Relaxed structures: Pm-3m TbHg(110) on P63/mmc AuSn(0001)

4 cells of TbHg(110) on 5 of AuSn(0001), with [001] along [1-100]; the film is strained by +3.7% and +1.6% in the plane and −1.8% along its normal. The learned potential PET-MAD placed the film on the substrate, for up to three pairs of terminations. DFT then relaxed up to 6 Å on each side of the interface, with the rest of the substrate held and the rest of the film rigid, and the same atoms of each slab alone.

The interface (25 Au, 20 Hg, 25 Sn and 20 Tb atoms), relaxed in r2SCAN+rVV10:
90
Lattice="0 7.5072 0 -10.8357 -3.7536 0 0 0 38.4" pbc="T T F"
Sn -8.675 -2.502 6.781
Sn -6.508 1.251 6.781
Sn -2.174 1.251 6.781
Sn -4.341 5.005 6.781
Sn -0.007 5.005 6.781
Au -8.675 0 7.967
Au -4.34 0 7.967
Au -0.006 0 7.967
Au -6.508 3.754 7.967
Au -2.173 3.754 7.967
Sn -6.504 -1.251 9.415
Sn -8.671 2.502 9.415
Sn -4.337 2.502 9.415
Sn -0.003 2.502 9.415
Sn -2.17 6.256 9.415
Au -8.671 -0.001 10.845
Au -4.337 -0.001 10.845
Au -0.003 -0.001 10.845
Au -6.504 3.753 10.845
Au -2.17 3.753 10.845
Sn -8.669 -2.502 12.253
Sn -6.501 1.251 12.253
Sn -2.167 1.251 12.253
Sn -4.334 5.005 12.253
Sn 0 5.005 12.253
Au -8.669 0 13.65
Au -4.334 0 13.65
Au 0 0 13.65
Au -6.501 3.754 13.65
Au -2.167 3.754 13.65
Sn -10.833 -1.273 15.095
Sn -6.502 -1.322 15.108
Sn -8.687 2.443 15.093
Sn -4.351 2.48 15.117
Sn -2.175 6.21 15.052
Au -4.346 -0.04 16.43
Au -10.82 3.718 16.428
Au -8.624 -0.078 16.485
Au -6.562 3.677 16.487
Au -2.164 3.72 16.496
Sn -2.152 1.335 17.808
Sn -4.199 4.993 17.823
Sn -0.115 4.976 17.826
Sn -8.632 -2.571 18.019
Sn -6.514 1.191 17.991
Au -0.062 0.047 19.222
Au -4.253 0.073 19.229
Au -8.945 -0.007 19.266
Au -6.201 3.757 19.265
Au -2.159 5.549 19.788
Tb -10.166 -1.835 21.218
Tb -10.238 1.824 21.19
Tb -5.013 1.93 21.235
Tb -4.928 5.585 21.179
Hg -2.181 0.35 21.412
Hg -7.511 -0.027 21.636
Hg -2.161 3.48 21.559
Hg -7.662 3.73 21.627
Hg -10.315 -0.002 23.827
Hg -4.853 3.76 23.828
Tb -2.173 5.622 23.836
Hg -4.85 -0.032 23.89
Hg -10.332 3.72 23.897
Tb -7.579 -1.912 24.004
Tb -7.596 1.846 24.005
Tb -2.164 1.824 24
Tb -10.29 -1.899 26.491
Hg -7.581 -0.023 26.491
Hg -2.163 -0.023 26.491
Tb -10.29 1.854 26.491
Tb -4.872 1.854 26.491
Hg -7.581 3.731 26.491
Hg -2.163 3.731 26.491
Tb -4.872 5.608 26.491
Tb -7.583 -1.898 29.06
Hg -10.29 -0.018 29.064
Hg -4.872 -0.018 29.064
Tb -7.583 1.856 29.06
Tb -2.165 1.856 29.06
Hg -10.29 3.736 29.064
Hg -4.872 3.736 29.064
Tb -2.165 5.609 29.06
Tb -10.289 -1.899 31.558
Hg -7.587 -0.015 31.63
Hg -2.17 -0.015 31.63
Tb -10.289 1.854 31.558
Tb -4.871 1.854 31.558
Hg -7.587 3.738 31.63
Hg -2.17 3.738 31.63
Tb -4.871 5.608 31.558

The strained slab of Pm-3m TbHg(110) alone (20 Hg and 20 Tb atoms), relaxed in r2SCAN+rVV10:
40
Lattice="0 7.5072 0 -10.8357 -3.7536 0 0 0 24" pbc="T T F"
Tb -10.301 -1.885 6.98
Hg -7.585 -0.009 6.992
Hg -2.162 -0.015 6.997
Tb -10.296 1.869 6.973
Tb -4.863 1.869 6.98
Hg -7.582 3.744 6.987
Hg -2.166 3.751 6.996
Tb -4.867 5.625 6.973
Hg -10.282 -0.005 9.436
Hg -4.88 -0.01 9.436
Hg -10.28 3.743 9.435
Hg -4.882 3.751 9.432
Tb -7.582 -1.888 9.455
Tb -7.581 1.868 9.456
Tb -2.164 1.867 9.464
Tb -2.163 5.62 9.467
Tb -10.291 -1.885 12.024
Hg -7.582 -0.008 12.024
Hg -2.164 -0.008 12.024
Tb -10.291 1.869 12.024
Tb -4.873 1.869 12.024
Hg -7.582 3.746 12.024
Hg -2.164 3.746 12.024
Tb -4.873 5.622 12.024
Tb -7.585 -1.883 14.594
Hg -10.291 -0.003 14.598
Hg -4.874 -0.003 14.598
Tb -7.585 1.87 14.594
Tb -2.167 1.87 14.594
Hg -10.291 3.75 14.598
Hg -4.874 3.75 14.598
Tb -2.167 5.624 14.594
Tb -10.29 -1.885 17.092
Tb -10.29 1.869 17.092
Tb -4.873 1.869 17.092
Tb -4.873 5.623 17.092
Hg -7.589 -0.001 17.164
Hg -2.171 0 17.164
Hg -7.589 3.753 17.164
Hg -2.171 3.753 17.164

The interface (25 Au, 20 Hg, 25 Sn and 20 Tb atoms), relaxed in r2SCAN+rVV10:
90
Lattice="0 7.5072 0 -10.8357 -3.7536 0 0 0 38.4" pbc="T T F"
Au -8.675 -0.011 6.681
Au -4.34 -0.011 6.681
Au -6.508 3.743 6.681
Au -2.173 3.743 6.681
Au -0.006 7.496 6.681
Sn -8.673 -2.51 7.853
Sn -6.506 1.244 7.853
Sn -2.172 1.244 7.853
Sn -4.339 4.998 7.853
Sn -0.005 4.998 7.853
Au -10.833 -3.75 9.491
Au -8.666 0.003 9.491
Au -4.332 0.003 9.491
Au -6.499 3.757 9.491
Au -2.164 3.757 9.491
Sn -10.834 -1.25 10.85
Sn -6.499 -1.25 10.85
Sn -8.666 2.504 10.85
Sn -4.332 2.504 10.85
Sn -2.165 6.258 10.85
Au -8.669 0 12.29
Au -4.334 0 12.29
Au 0 0 12.29
Au -6.501 3.754 12.29
Au -2.167 3.754 12.29
Sn -8.669 -2.502 13.686
Sn -6.501 1.251 13.686
Sn -2.167 1.251 13.686
Sn -4.334 5.005 13.686
Sn 0 5.005 13.686
Au -2.154 3.727 15.046
Au -8.645 -0.003 15.119
Au -4.351 -0.003 15.114
Au -6.522 3.742 15.107
Au -10.814 3.759 15.122
Sn -2.143 6.275 16.441
Sn -10.786 -1.241 16.494
Sn -6.503 -1.238 16.515
Sn -8.635 2.516 16.528
Sn -4.341 2.513 16.464
Au -2.155 3.735 17.826
Au -10.751 -3.657 17.993
Au -8.718 0.105 18.012
Au -4.355 0.11 17.978
Au -6.408 3.841 17.981
Sn -4.163 5.141 18.944
Sn -0.164 5.124 18.979
Sn -8.547 -2.375 19.082
Sn -2.139 1.306 19.056
Sn -6.536 1.366 19.084
Tb -4.644 -0.277 21.213
Tb -10.331 3.482 21.203
Tb -9.966 -0.353 21.265
Tb -4.869 3.359 21.262
Hg -2.054 5.184 21.586
Hg -7.349 -2.179 21.72
Hg -7.513 1.597 21.756
Hg -2.022 1.722 21.774
Hg -10.096 -2.218 23.89
Hg -4.766 1.544 23.902
Hg -10.198 1.558 23.934
Tb -2.035 -0.343 24.019
Hg -4.691 5.29 23.952
Tb -7.415 -0.325 24.09
Tb -7.472 3.439 24.098
Tb -2.011 3.462 24.108
Hg -7.451 -2.196 26.579
Tb -10.16 -0.32 26.579
Tb -4.742 -0.32 26.579
Hg -7.451 1.557 26.579
Hg -2.033 1.557 26.579
Tb -10.16 3.434 26.579
Tb -4.742 3.434 26.579
Hg -2.033 5.311 26.579
Tb -7.454 -0.318 29.149
Tb -2.036 -0.318 29.149
Tb -7.454 3.436 29.149
Tb -2.036 3.436 29.149
Hg -10.16 -2.192 29.153
Hg -10.16 1.562 29.153
Hg -4.742 1.562 29.153
Hg -4.742 5.316 29.153
Tb -10.159 -0.319 31.647
Tb -4.742 -0.319 31.647
Tb -10.159 3.434 31.647
Tb -4.742 3.434 31.647
Hg -7.458 -2.189 31.719
Hg -7.458 1.565 31.719
Hg -2.04 1.565 31.719
Hg -2.04 5.318 31.719
